Relaxed structures: Fm-3m Cu(111) on C2/c Li3TaO4(001)

20 cells of Cu(111) on 3 of Li3TaO4(001), with [1-21] along [010]; the film is strained by +0.2% and −3.2% in the plane and +1.1% along its normal. The learned potential PET-MAD placed the film on the substrate, for up to three pairs of terminations. DFT then relaxed up to 6 Å on each side of the interface, with the rest of the substrate held and the rest of the film rigid, and the same atoms of each slab alone.

The interface (Cu120Li90O120Ta30), relaxed in r2SCAN+rVV10:
360
Lattice="-5.9912 5.9714 0 -5.9318 -11.9427 0 0 0 44.8" pbc="T T F"
O -8.273 -6.478 6.596
O -8.292 -0.507 6.596
O -2.321 -0.507 6.596
O -4.965 -9.965 6.671
O -4.984 -3.994 6.671
O -5.004 1.978 6.671
Li -6.676 -11.111 6.802
Li -6.696 -5.14 6.802
Li -6.715 0.831 6.802
Li -6.823 -7.8 6.902
Li -9.847 -2.378 6.891
Li -3.875 -2.378 6.891
Li -6.843 -1.829 6.902
Li -3.895 3.593 6.891
Li -6.863 4.142 6.902
O -11.106 -6.745 7.035
O -5.135 -6.745 7.035
O -5.154 -0.774 7.035
Ta -9.777 -5.424 7.091
Ta -3.806 -5.424 7.091
O -8.281 -3.759 7.112
O -2.31 -3.759 7.112
Ta -3.826 0.547 7.091
O -2.33 2.212 7.112
Li -5.184 -9.666 8.924
Li -5.204 -3.694 8.924
Li -5.223 2.277 8.924
Ta -7.955 -9.636 9.008
O -6.744 -8.217 8.97
Li -5.481 -6.714 9.046
O -9.589 -5.202 8.975
O -3.618 -5.202 8.975
Ta -7.975 -3.665 9.008
Ta -2.003 -3.665 9.008
O -6.763 -2.245 8.97
Li -5.5 -0.742 9.046
O -3.638 0.769 8.975
O -6.783 3.726 8.97
Li -5.52 5.229 9.046
O -6.724 -11.073 9.092
O -6.744 -5.102 9.092
O -9.605 -2.329 9.14
O -3.634 -2.329 9.14
O -6.764 0.869 9.092
O -3.654 3.642 9.14
Li -8.074 -6.658 9.218
Li -8.094 -0.687 9.218
Li -2.122 -0.687 9.218
O -5.138 -6.792 11.048
Li -9.773 -5.214 11.044
Li -3.802 -5.214 11.044
O -8.301 -3.637 11.004
O -2.33 -3.637 11.004
O -5.158 -0.821 11.048
Li -3.822 0.758 11.044
O -2.349 2.334 11.004
O -5.177 5.15 11.048
Li -6.435 -11.176 11.096
Li -6.455 -5.205 11.096
Ta -9.894 -2.246 11.1
Ta -3.923 -2.246 11.1
Li -6.474 0.767 11.096
Ta -3.943 3.725 11.1
O -5.135 -9.634 11.165
Li -6.699 -8.2 11.214
O -8.261 -6.805 11.204
O -5.155 -3.663 11.165
Li -6.719 -2.229 11.214
O -8.28 -0.834 11.204
O -2.309 -0.834 11.204
O -5.175 2.309 11.165
Li -6.739 3.742 11.214
Li -8.182 -9.684 13.061
O -9.579 -8.124 13.066
O -6.761 -5.278 13.108
Li -8.202 -3.713 13.061
Li -2.231 -3.713 13.061
O -9.599 -2.152 13.066
O -3.627 -2.152 13.066
O -6.781 0.693 13.108
O -0.81 0.693 13.108
Li -5.18 -9.955 13.157
Li -11.176 -6.627 13.245
Li -5.205 -6.627 13.245
Ta -8.185 -6.51 13.165
O -9.61 -5.275 13.212
O -3.638 -5.275 13.212
Li -5.2 -3.984 13.157
Li -5.224 -0.656 13.245
Ta -8.205 -0.539 13.165
Ta -2.234 -0.539 13.165
O -3.658 0.696 13.212
Li -5.219 1.988 13.157
O -6.767 -8.106 13.255
O -6.787 -2.134 13.255
O -6.806 3.837 13.255
O -8.105 -6.816 15.125
Li -9.687 -2.323 15.135
Li -3.716 -2.323 15.135
O -8.125 -0.844 15.125
O -2.154 -0.844 15.125
Li -3.735 3.648 15.135
O -5.262 -9.646 15.168
Ta -6.687 -8.411 15.215
Li -9.692 -4.966 15.223
Li -3.721 -4.966 15.223
O -5.282 -3.675 15.168
Ta -6.706 -2.44 15.215
Li -3.74 1.005 15.223
O -5.302 2.297 15.168
Ta -6.726 3.532 15.215
O -8.111 -9.643 15.271
O -5.293 -6.798 15.314
Li -6.69 -5.237 15.318
O -8.13 -3.672 15.271
O -2.159 -3.672 15.271
O -5.313 -0.826 15.314
Li -6.709 0.734 15.318
Li -0.738 0.734 15.318
O -5.333 5.145 15.314
O -6.605 -8.114 17.181
Li -8.17 -6.723 17.177
O -9.74 -5.287 17.224
O -3.769 -5.287 17.224
O -6.625 -2.143 17.181
Li -8.19 -0.751 17.177
Li -2.219 -0.751 17.177
O -3.789 0.684 17.224
O -6.645 3.829 17.181
O -9.728 -8.135 17.327
Ta -10.968 -6.715 17.28
Ta -4.996 -6.715 17.28
Li -8.451 -3.721 17.272
Li -2.48 -3.721 17.272
O -9.748 -2.164 17.327
O -3.776 -2.164 17.327
Ta -5.016 -0.744 17.28
Li -2.499 2.25 17.272
O -6.577 -11.273 17.37
Li -5.103 -9.706 17.36
O -6.596 -5.302 17.37
Li -5.123 -3.735 17.36
O -6.616 0.669 17.37
Li -5.143 2.236 17.36
O -5.302 -6.636 19.241
O -5.322 -0.665 19.241
O -5.342 5.307 19.241
Li -9.419 -8.217 19.338
Li -6.776 -8.203 19.25
Ta -6.902 -5.223 19.331
O -8.142 -3.803 19.284
O -2.17 -3.803 19.284
Li -9.438 -2.245 19.338
Li -6.795 -2.232 19.25
Li -3.467 -2.245 19.338
Ta -6.922 0.749 19.331
Ta -0.951 0.749 19.331
O -2.19 2.169 19.284
Li -6.815 3.74 19.25
O -5.274 -9.795 19.429
O -8.13 -6.651 19.387
Li -9.7 -5.215 19.434
Li -3.728 -5.215 19.434
O -5.293 -3.824 19.429
O -8.149 -0.68 19.387
O -2.178 -0.68 19.387
Li -3.748 0.756 19.434
O -5.313 2.147 19.429
O -6.59 -11.11 21.294
Li -11.187 -6.695 21.313
Li -5.223 -6.702 21.306
O -6.613 -5.141 21.295
O -9.761 -2.297 21.343
O -3.791 -2.299 21.348
Li -5.239 -0.729 21.312
O -6.627 0.831 21.296
O -3.808 3.677 21.341
Ta -5.189 -9.499 21.391
O -6.616 -8.269 21.443
Li -8.181 -6.958 21.395
Ta -5.212 -3.531 21.395
O -6.639 -2.302 21.448
Li -8.205 -0.995 21.399
Li -2.225 -0.989 21.395
Ta -5.229 2.447 21.392
O -6.656 3.675 21.442
Li -8.178 -9.621 21.463
O -9.766 -5.113 21.492
O -3.801 -5.121 21.491
Li -8.203 -3.656 21.468
Li -2.228 -3.657 21.472
O -3.808 0.863 21.487
O -5.119 -9.798 23.355
Li -6.715 -7.978 23.443
O -8.28 -6.668 23.395
Li -6.73 -5.292 23.408
O -5.141 -3.834 23.358
Li -6.736 -2.001 23.445
O -8.307 -0.705 23.411
O -2.317 -0.684 23.401
Li -6.735 0.678 23.399
Li -0.76 0.7 23.411
O -5.147 2.149 23.354
Li -6.736 4.002 23.434
O -11.126 -6.661 23.492
O -5.165 -6.672 23.515
Ta -9.708 -5.43 23.465
Ta -3.747 -5.444 23.463
Li -3.725 -2.252 23.525
O -5.165 -0.688 23.499
Ta -3.749 0.546 23.456
Li -3.731 3.716 23.53
O -8.286 -3.836 23.598
O -2.304 -3.83 23.562
Li -9.706 -2.275 23.562
O -2.312 2.161 23.588
Li -5.199 -9.652 25.371
Li -8.176 -6.749 25.447
O -9.662 -5.188 25.407
O -3.665 -5.141 25.384
Li -5.17 -3.641 25.407
O -6.78 -2.323 25.411
O -3.68 0.835 25.384
Li -5.202 2.33 25.408
O -6.79 3.661 25.4
O -6.751 -8.27 25.48
Li -5.459 -6.73 25.528
Ta -2.106 -3.646 25.507
Li -8.182 -0.751 25.508
Li -5.43 -0.767 25.504
Li -2.196 -0.758 25.5
Li -5.417 5.222 25.513
Ta -8.072 -9.622 25.556
Ta -8.087 -3.659 25.564
O -3.6 -2.371 25.638
O -6.841 0.819 25.637
O -6.755 -11.075 25.659
O -9.521 -8.303 25.667
O -6.885 -5.201 25.681
O -9.616 -2.448 25.689
Cu -3.736 -2.3 27.742
Cu -6.174 -10.709 27.806
Cu -9.166 -7.742 27.804
Cu -7.268 -5.807 27.831
Cu -10.241 -2.839 27.814
Cu -6.745 0.697 27.758
Cu -6.716 -8.241 27.879
Cu -9.727 -5.274 27.855
Cu -3.138 -4.681 28.06
Cu -6.148 -1.718 28.051
Cu -4.345 0.087 28.052
Cu -7.345 3.082 28.138
Cu -4.897 -6.464 28.159
Cu -5.519 -4.087 28.152
Cu -7.916 -3.487 28.24
Cu -8.5 -1.096 28.177
Cu -1.964 -0.521 28.184
Cu -2.582 1.859 28.193
Cu -4.969 2.447 28.174
Cu -5.572 4.845 28.166
Cu -5.676 -9.299 29.895
Cu -8.676 -6.316 29.889
Cu -6.314 -6.917 30.046
Cu -11.059 -5.681 30.041
Cu -5.732 -0.322 30.042
Cu -8.057 -8.668 30.076
Cu -3.898 -7.548 30.12
Cu -9.319 -3.944 30.101
Cu -2.738 -3.312 30.105
Cu -5.087 -2.714 30.079
Cu -3.338 -0.962 30.093
Cu -8.082 0.275 30.102
Cu -1.497 0.858 30.145
Cu -6.324 2.029 30.125
Cu -4.492 3.839 30.118
Cu -4.485 -5.124 30.153
Cu -6.886 -4.558 30.153
Cu -7.479 -2.131 30.189
Cu -0.918 -1.541 30.181
Cu -3.92 1.428 30.174
Cu -7.016 -9.72 32.133
Cu -5.262 -7.965 32.123
Cu -7.642 -7.338 32.136
Cu -10.011 -6.737 32.118
Cu -8.257 -4.98 32.138
Cu -10.648 -4.361 32.144
Cu -4.675 -1.38 32.148
Cu -3.451 -6.174 32.165
Cu -5.847 -5.586 32.176
Cu -4.066 -3.771 32.176
Cu -6.443 -3.184 32.175
Cu -8.851 -2.593 32.181
Cu -2.281 -1.982 32.18
Cu -7.049 -0.777 32.179
Cu -0.469 -0.181 32.181
Cu -2.87 0.399 32.173
Cu -5.276 0.995 32.178
Cu -7.67 1.606 32.166
Cu -3.472 2.803 32.174
Cu -5.861 3.39 32.176
Cu -6.009 -10.778 34.236
Cu -6.614 -8.39 34.236
Cu -9.005 -7.792 34.236
Cu -4.829 -6.598 34.236
Cu -7.219 -6.001 34.236
Cu -9.61 -5.404 34.236
Cu -3.043 -4.807 34.236
Cu -5.434 -4.21 34.236
Cu -7.824 -3.612 34.236
Cu -10.215 -3.015 34.236
Cu -3.648 -2.418 34.236
Cu -6.039 -1.821 34.236
Cu -8.429 -1.224 34.236
Cu -1.863 -0.627 34.236
Cu -4.253 -0.03 34.236
Cu -6.644 0.567 34.236
Cu -2.468 1.762 34.236
Cu -4.858 2.359 34.236
Cu -7.249 2.956 34.236
Cu -5.463 4.747 34.236
Cu -5.604 -9.404 36.285
Cu -7.995 -8.807 36.285
Cu -3.819 -7.613 36.285
Cu -6.209 -7.016 36.285
Cu -8.6 -6.418 36.285
Cu -10.99 -5.821 36.285
Cu -4.424 -5.224 36.285
Cu -6.814 -4.627 36.285
Cu -9.205 -4.03 36.285
Cu -2.638 -3.433 36.285
Cu -5.029 -2.836 36.285
Cu -7.419 -2.239 36.285
Cu -0.853 -1.641 36.285
Cu -3.243 -1.044 36.285
Cu -5.634 -0.447 36.285
Cu -8.024 0.15 36.285
Cu -1.458 0.747 36.285
Cu -3.848 1.344 36.285
Cu -6.239 1.941 36.285
Cu -4.453 3.733 36.285
Cu -6.977 -9.819 38.335
Cu -5.192 -8.027 38.335
Cu -7.582 -7.43 38.335
Cu -9.973 -6.833 38.335
Cu -3.406 -6.236 38.335
Cu -5.797 -5.639 38.335
Cu -8.187 -5.042 38.335
Cu -10.578 -4.445 38.335
Cu -4.011 -3.848 38.335
Cu -6.402 -3.25 38.335
Cu -8.792 -2.653 38.335
Cu -2.226 -2.056 38.335
Cu -4.616 -1.459 38.335
Cu -7.007 -0.862 38.335
Cu -0.44 -0.265 38.335
Cu -2.831 0.332 38.335
Cu -5.221 0.929 38.335
Cu -7.612 1.527 38.335
Cu -3.436 2.721 38.335
Cu -5.826 3.318 38.335

The strained slab of Fm-3m Cu(111) alone (Cu120), relaxed in r2SCAN+rVV10:
120
Lattice="-5.9912 5.9714 0 -5.9318 -11.9427 0 0 0 24" pbc="T T F"
Cu -6.135 -10.66 6.821
Cu -6.74 -8.272 6.821
Cu -9.13 -7.675 6.82
Cu -4.955 -6.481 6.821
Cu -7.345 -5.883 6.821
Cu -9.736 -5.286 6.821
Cu -3.169 -4.689 6.82
Cu -5.559 -4.092 6.821
Cu -7.95 -3.495 6.821
Cu -10.341 -2.898 6.821
Cu -3.774 -2.301 6.821
Cu -6.165 -1.703 6.822
Cu -8.555 -1.106 6.821
Cu -1.989 -0.509 6.821
Cu -4.379 0.088 6.821
Cu -6.77 0.685 6.821
Cu -2.594 1.88 6.821
Cu -4.984 2.476 6.821
Cu -7.375 3.074 6.821
Cu -5.589 4.865 6.821
Cu -5.703 -9.3 8.886
Cu -8.093 -8.703 8.886
Cu -3.917 -7.509 8.886
Cu -6.308 -6.912 8.886
Cu -8.698 -6.315 8.886
Cu -11.089 -5.718 8.886
Cu -4.522 -5.121 8.886
Cu -6.912 -4.523 8.886
Cu -9.303 -3.926 8.886
Cu -2.737 -3.329 8.886
Cu -5.128 -2.732 8.886
Cu -7.518 -2.135 8.886
Cu -0.951 -1.538 8.886
Cu -3.342 -0.941 8.886
Cu -5.732 -0.343 8.886
Cu -8.123 0.254 8.886
Cu -1.556 0.851 8.886
Cu -3.947 1.448 8.886
Cu -6.337 2.045 8.886
Cu -4.552 3.836 8.886
Cu -7.052 -9.734 10.951
Cu -5.267 -7.943 10.952
Cu -7.657 -7.346 10.951
Cu -10.047 -6.749 10.951
Cu -3.481 -6.152 10.951
Cu -5.872 -5.554 10.951
Cu -8.262 -4.957 10.951
Cu -10.653 -4.36 10.952
Cu -4.086 -3.763 10.951
Cu -6.477 -3.166 10.952
Cu -8.867 -2.569 10.952
Cu -2.301 -1.972 10.952
Cu -4.691 -1.374 10.952
Cu -7.082 -0.777 10.951
Cu -0.515 -0.18 10.952
Cu -2.906 0.417 10.952
Cu -5.296 1.014 10.952
Cu -7.687 1.611 10.951
Cu -3.511 2.805 10.951
Cu -5.901 3.403 10.951
Cu -6.033 -10.764 13.027
Cu -6.638 -8.376 13.027
Cu -9.028 -7.779 13.027
Cu -4.853 -6.584 13.027
Cu -7.243 -5.987 13.027
Cu -9.634 -5.39 13.027
Cu -3.067 -4.793 13.027
Cu -5.458 -4.196 13.027
Cu -7.848 -3.599 13.027
Cu -10.239 -3.002 13.027
Cu -3.672 -2.404 13.027
Cu -6.063 -1.807 13.027
Cu -8.453 -1.21 13.027
Cu -1.887 -0.613 13.027
Cu -4.277 -0.016 13.027
Cu -6.668 0.581 13.027
Cu -2.492 1.776 13.027
Cu -4.882 2.373 13.027
Cu -7.273 2.97 13.027
Cu -5.487 4.761 13.027
Cu -5.628 -9.39 15.076
Cu -8.018 -8.793 15.076
Cu -3.842 -7.599 15.076
Cu -6.233 -7.002 15.076
Cu -8.623 -6.404 15.076
Cu -11.014 -5.807 15.076
Cu -4.447 -5.21 15.076
Cu -6.838 -4.613 15.076
Cu -9.229 -4.016 15.076
Cu -2.662 -3.419 15.076
Cu -5.053 -2.822 15.076
Cu -7.443 -2.225 15.076
Cu -0.876 -1.627 15.076
Cu -3.267 -1.03 15.076
Cu -5.658 -0.433 15.076
Cu -8.048 0.164 15.076
Cu -1.482 0.761 15.076
Cu -3.872 1.358 15.076
Cu -6.263 1.955 15.076
Cu -4.477 3.747 15.076
Cu -7.001 -9.805 17.126
Cu -5.215 -8.014 17.126
Cu -7.606 -7.417 17.126
Cu -9.997 -6.819 17.126
Cu -3.43 -6.222 17.126
Cu -5.821 -5.625 17.126
Cu -8.211 -5.028 17.126
Cu -10.602 -4.431 17.126
Cu -4.035 -3.834 17.126
Cu -6.426 -3.237 17.126
Cu -8.816 -2.639 17.126
Cu -2.25 -2.042 17.126
Cu -4.64 -1.445 17.126
Cu -7.031 -0.848 17.126
Cu -0.464 -0.251 17.126
Cu -2.855 0.346 17.126
Cu -5.245 0.943 17.126
Cu -7.636 1.541 17.126
Cu -3.46 2.735 17.126
Cu -5.85 3.332 17.126

The interface (Cu120Li90O120Ta30), relaxed in r2SCAN+rVV10:
360
Lattice="-5.9912 5.9714 0 -5.9318 -11.9427 0 0 0 44.8" pbc="T T F"
O -6.881 -8.307 6.618
O -6.901 -2.336 6.618
O -6.921 3.635 6.618
O -9.411 -5.004 6.662
O -3.44 -5.004 6.662
O -3.46 0.967 6.662
Li -5.039 -9.867 6.822
Li -5.059 -3.896 6.822
Li -5.079 2.075 6.822
Li -5.604 -6.827 6.899
Li -8.253 -6.728 6.869
Li -5.624 -0.856 6.899
Li -8.273 -0.756 6.869
Li -2.301 -0.756 6.869
Li -5.643 5.115 6.899
O -6.633 -11.131 7.027
O -6.653 -5.159 7.027
O -6.672 0.812 7.027
Ta -7.961 -9.805 7.091
O -9.582 -8.282 7.105
Ta -7.98 -3.834 7.091
Ta -2.009 -3.834 7.091
O -9.602 -2.311 7.105
O -3.631 -2.311 7.105
Li -9.778 -5.229 8.943
Li -3.807 -5.229 8.943
Li -3.826 0.743 8.943
Li -6.384 -11.227 9.043
O -8.187 -9.621 8.973
O -5.176 -6.797 8.961
Li -6.403 -5.256 9.043
O -8.206 -3.65 8.973
O -2.235 -3.65 8.973
Ta -9.907 -2.207 9.002
Ta -3.936 -2.207 9.002
O -5.196 -0.826 8.961
Li -6.423 0.715 9.043
Ta -3.956 3.764 9.002
O -5.215 5.145 8.961
O -5.091 -9.651 9.097
O -8.276 -6.804 9.133
O -5.111 -3.68 9.097
O -8.296 -0.833 9.133
O -2.324 -0.833 9.133
O -5.131 2.291 9.097
Li -6.707 -8.19 9.187
Li -6.727 -2.218 9.187
Li -6.747 3.753 9.187
O -9.564 -8.124 10.999
O -6.756 -5.297 11.04
Li -8.223 -3.713 11.039
Li -2.251 -3.713 11.039
O -9.584 -2.152 10.999
O -3.612 -2.152 10.999
O -6.776 0.674 11.04
O -0.804 0.674 11.04
Li -2.271 2.259 11.039
Li -5.175 -9.944 11.086
Ta -8.193 -6.514 11.096
Li -5.195 -3.973 11.086
Ta -8.212 -0.543 11.096
Ta -2.241 -0.543 11.096
Li -5.214 1.998 11.086
O -6.759 -8.11 11.195
Li -11.177 -6.624 11.204
Li -5.206 -6.624 11.204
O -9.607 -5.275 11.155
O -3.636 -5.275 11.155
O -6.779 -2.139 11.195
Li -5.226 -0.652 11.204
O -3.655 0.696 11.155
O -6.799 3.833 11.195
O -5.262 -9.646 13.102
Ta -6.687 -8.411 13.149
O -8.105 -6.816 13.059
O -5.282 -3.675 13.102
Ta -6.706 -2.44 13.149
Li -9.687 -2.323 13.069
Li -3.716 -2.323 13.069
O -8.125 -0.844 13.059
O -2.154 -0.844 13.059
O -5.302 2.297 13.102
Ta -6.726 3.532 13.149
Li -3.735 3.648 13.069
O -8.111 -9.643 13.205
O -5.293 -6.798 13.248
Li -9.692 -4.966 13.157
Li -3.721 -4.966 13.157
O -8.13 -3.672 13.205
O -2.159 -3.672 13.205
O -5.313 -0.826 13.248
Li -3.74 1.005 13.157
O -5.333 5.145 13.248
Li -6.69 -5.237 13.252
Li -6.709 0.734 13.252
Li -0.738 0.734 13.252
O -6.605 -8.114 15.115
Li -8.17 -6.723 15.111
O -6.625 -2.143 15.115
Li -8.19 -0.751 15.111
Li -2.219 -0.751 15.111
O -6.645 3.829 15.115
Ta -10.968 -6.715 15.214
Ta -4.996 -6.715 15.214
O -9.74 -5.287 15.158
O -3.769 -5.287 15.158
Li -8.451 -3.721 15.206
Li -2.48 -3.721 15.206
Ta -5.016 -0.744 15.214
O -3.789 0.684 15.158
Li -2.499 2.25 15.206
O -6.577 -11.273 15.304
Li -5.103 -9.706 15.294
O -9.728 -8.135 15.261
O -6.596 -5.302 15.304
Li -5.123 -3.735 15.294
O -9.748 -2.164 15.261
O -3.776 -2.164 15.261
O -6.616 0.669 15.304
Li -5.143 2.236 15.294
Li -6.776 -8.203 17.184
O -5.302 -6.636 17.175
O -8.142 -3.803 17.218
O -2.17 -3.803 17.218
Li -6.795 -2.232 17.184
O -5.322 -0.665 17.175
O -2.19 2.169 17.218
Li -6.815 3.74 17.184
O -5.342 5.307 17.175
Li -9.419 -8.217 17.272
O -8.13 -6.651 17.321
Ta -6.902 -5.223 17.264
Li -9.438 -2.245 17.272
Li -3.467 -2.245 17.272
O -8.149 -0.68 17.321
O -2.178 -0.68 17.321
Ta -6.922 0.749 17.264
Ta -0.951 0.749 17.264
O -5.274 -9.795 17.363
Li -9.7 -5.215 17.368
Li -3.728 -5.215 17.368
O -5.293 -3.824 17.363
Li -3.748 0.756 17.368
O -5.313 2.147 17.363
O -6.586 -11.112 19.23
Li -11.18 -6.701 19.226
Li -5.209 -6.701 19.226
O -6.605 -5.14 19.23
Li -5.229 -0.73 19.226
O -6.625 0.831 19.23
Ta -5.192 -9.498 19.329
Li -8.178 -6.972 19.322
Ta -5.212 -3.527 19.329
O -9.759 -2.295 19.273
O -3.788 -2.295 19.273
Li -8.198 -1 19.322
Li -2.226 -1 19.322
Ta -5.232 2.445 19.329
O -3.808 3.676 19.273
Li -8.183 -9.615 19.41
O -6.616 -8.263 19.376
O -9.765 -5.122 19.419
O -3.793 -5.122 19.419
Li -8.203 -3.643 19.41
Li -2.231 -3.643 19.41
O -6.636 -2.292 19.376
O -3.813 0.849 19.419
O -6.656 3.679 19.376
O -5.12 -9.803 21.288
O -8.271 -6.667 21.335
Li -6.697 -5.314 21.298
O -5.135 -3.83 21.286
O -8.288 -0.69 21.333
O -2.311 -0.684 21.333
Li -6.713 0.665 21.291
Li -0.74 0.668 21.3
O -5.152 2.145 21.289
Li -6.713 -7.973 21.392
O -11.109 -6.658 21.438
O -5.137 -6.658 21.436
Ta -9.686 -5.428 21.379
Ta -3.718 -5.426 21.377
Li -6.724 -1.991 21.383
O -5.154 -0.681 21.431
Ta -3.732 0.551 21.38
Li -6.737 3.988 21.386
O -8.305 -3.816 21.476
O -2.323 -3.808 21.472
Li -9.696 -2.259 21.465
Li -3.717 -2.252 21.455
O -2.352 2.164 21.491
Li -3.741 3.714 21.468
O -9.602 -5.144 23.346
O -3.629 -5.123 23.334
Li -5.158 -9.7 23.397
O -6.767 -8.273 23.404
Li -5.46 -6.723 23.426
Li -5.186 -3.737 23.385
Ta -2.011 -3.744 23.442
O -6.781 -2.304 23.376
Li -5.476 -0.733 23.414
O -3.652 0.83 23.351
Li -5.202 2.235 23.401
O -6.796 3.676 23.397
Li -5.473 5.227 23.44
O -6.726 -11.128 23.512
Ta -7.973 -9.723 23.473
Li -8.118 -6.723 23.537
O -6.752 -5.163 23.488
Ta -7.99 -3.75 23.451
O -3.635 -2.306 23.534
Li -8.132 -0.754 23.497
Li -2.151 -0.75 23.51
O -6.76 0.821 23.476
O -9.633 -2.343 23.552
O -3.678 3.64 23.591
O -5.152 -6.788 25.413
Li -9.697 -5.212 25.41
Li -3.73 -5.206 25.386
O -8.284 -3.678 25.375
O -2.312 -3.683 25.374
O -5.191 -0.813 25.421
Li -3.784 0.737 25.42
O -2.342 2.288 25.392
O -5.187 5.151 25.426
Li -6.42 -11.2 25.524
Li -6.703 -8.123 25.499
Li -6.452 -5.235 25.497
Li -6.751 -2.15 25.484
Ta -3.884 -2.168 25.467
Ta -9.787 -2.109 25.501
O -8.321 -0.857 25.543
Li -6.591 0.648 25.479
Li -6.787 3.81 25.507
Ta -3.887 3.807 25.541
O -5.106 -3.65 25.573
O -5.067 -9.606 25.675
O -8.316 -6.861 25.678
O -2.391 -0.92 25.713
O -5.151 2.314 25.694
Cu -8.063 -6.644 27.744
Cu -5.052 -9.618 27.763
Cu -2.653 -1.221 27.834
Cu -5.636 1.788 27.813
Cu -2.101 -3.651 27.904
Cu -5.099 -0.657 27.948
Cu -5.64 -7.212 28.036
Cu -8.63 -4.221 28.006
Cu -4.494 -3.075 28.036
Cu -7.492 -0.082 28.021
Cu -7.451 -9.039 28.084
Cu -10.444 -6.052 28.092
Cu -3.267 1.153 28.147
Cu -3.875 -5.458 28.176
Cu -6.264 -4.85 28.161
Cu -6.87 -2.465 28.19
Cu -9.249 -1.866 28.182
Cu -0.886 0.538 28.185
Cu -3.872 3.523 28.237
Cu -6.26 4.133 28.164
Cu -10.024 -4.647 30.049
Cu -4.041 -1.669 30.018
Cu -7.028 1.322 29.977
Cu -6.384 -10.02 30.102
Cu -4.651 -8.265 30.109
Cu -7.034 -7.635 30.052
Cu -9.391 -7.034 30.148
Cu -7.654 -5.292 30.068
Cu -3.424 -4.066 30.109
Cu -1.681 -2.287 30.062
Cu -6.427 -1.074 30.113
Cu -2.271 0.076 30.128
Cu -4.673 0.707 30.058
Cu -5.228 -5.879 30.162
Cu -5.813 -3.486 30.166
Cu -8.223 -2.902 30.175
Cu -8.804 -0.493 30.172
Cu -2.849 2.482 30.192
Cu -5.267 3.067 30.162
Cu -5.853 5.475 30.177
Cu -6.008 0.275 32.149
Cu -5.986 -8.689 32.174
Cu -8.358 -8.091 32.188
Cu -4.187 -6.913 32.188
Cu -6.588 -6.309 32.17
Cu -8.972 -5.695 32.177
Cu -11.355 -5.106 32.178
Cu -4.779 -4.516 32.195
Cu -7.181 -3.935 32.187
Cu -9.586 -3.326 32.178
Cu -3.015 -2.712 32.154
Cu -5.389 -2.115 32.167
Cu -7.777 -1.532 32.197
Cu -1.229 -0.946 32.185
Cu -3.627 -0.338 32.157
Cu -8.376 0.874 32.167
Cu -1.815 1.442 32.184
Cu -4.222 2.04 32.193
Cu -6.629 2.643 32.162
Cu -4.819 4.435 32.195
Cu -4.954 -9.73 34.252
Cu -7.345 -9.133 34.252
Cu -5.559 -7.341 34.252
Cu -7.95 -6.744 34.252
Cu -10.34 -6.147 34.252
Cu -3.774 -5.55 34.252
Cu -6.164 -4.952 34.252
Cu -8.555 -4.355 34.252
Cu -1.988 -3.758 34.252
Cu -4.379 -3.161 34.252
Cu -6.769 -2.564 34.252
Cu -9.16 -1.967 34.252
Cu -2.593 -1.37 34.252
Cu -4.984 -0.773 34.252
Cu -7.374 -0.175 34.252
Cu -0.808 0.422 34.252
Cu -3.198 1.019 34.252
Cu -5.589 1.616 34.252
Cu -3.803 3.407 34.252
Cu -6.194 4.005 34.252
Cu -6.335 -10.147 36.302
Cu -4.549 -8.355 36.302
Cu -6.939 -7.758 36.302
Cu -9.33 -7.161 36.302
Cu -5.154 -5.967 36.302
Cu -7.545 -5.37 36.302
Cu -9.935 -4.773 36.302
Cu -3.369 -4.176 36.302
Cu -5.759 -3.579 36.302
Cu -8.15 -2.981 36.302
Cu -1.583 -2.384 36.302
Cu -3.974 -1.787 36.302
Cu -6.364 -1.19 36.302
Cu -8.755 -0.593 36.302
Cu -2.188 0.004 36.302
Cu -4.579 0.602 36.302
Cu -6.969 1.199 36.302
Cu -2.793 2.393 36.302
Cu -5.184 2.99 36.302
Cu -5.789 5.379 36.302
Cu -5.922 -8.77 38.352
Cu -8.313 -8.173 38.352
Cu -4.137 -6.979 38.352
Cu -6.527 -6.382 38.352
Cu -8.918 -5.785 38.352
Cu -11.308 -5.188 38.352
Cu -4.742 -4.59 38.352
Cu -7.132 -3.993 38.352
Cu -9.523 -3.396 38.352
Cu -2.956 -2.799 38.352
Cu -5.347 -2.202 38.352
Cu -7.737 -1.605 38.352
Cu -1.171 -1.008 38.352
Cu -3.561 -0.41 38.352
Cu -5.952 0.187 38.352
Cu -8.342 0.784 38.352
Cu -1.776 1.381 38.352
Cu -4.166 1.978 38.352
Cu -6.557 2.575 38.352
Cu -4.771 4.367 38.352
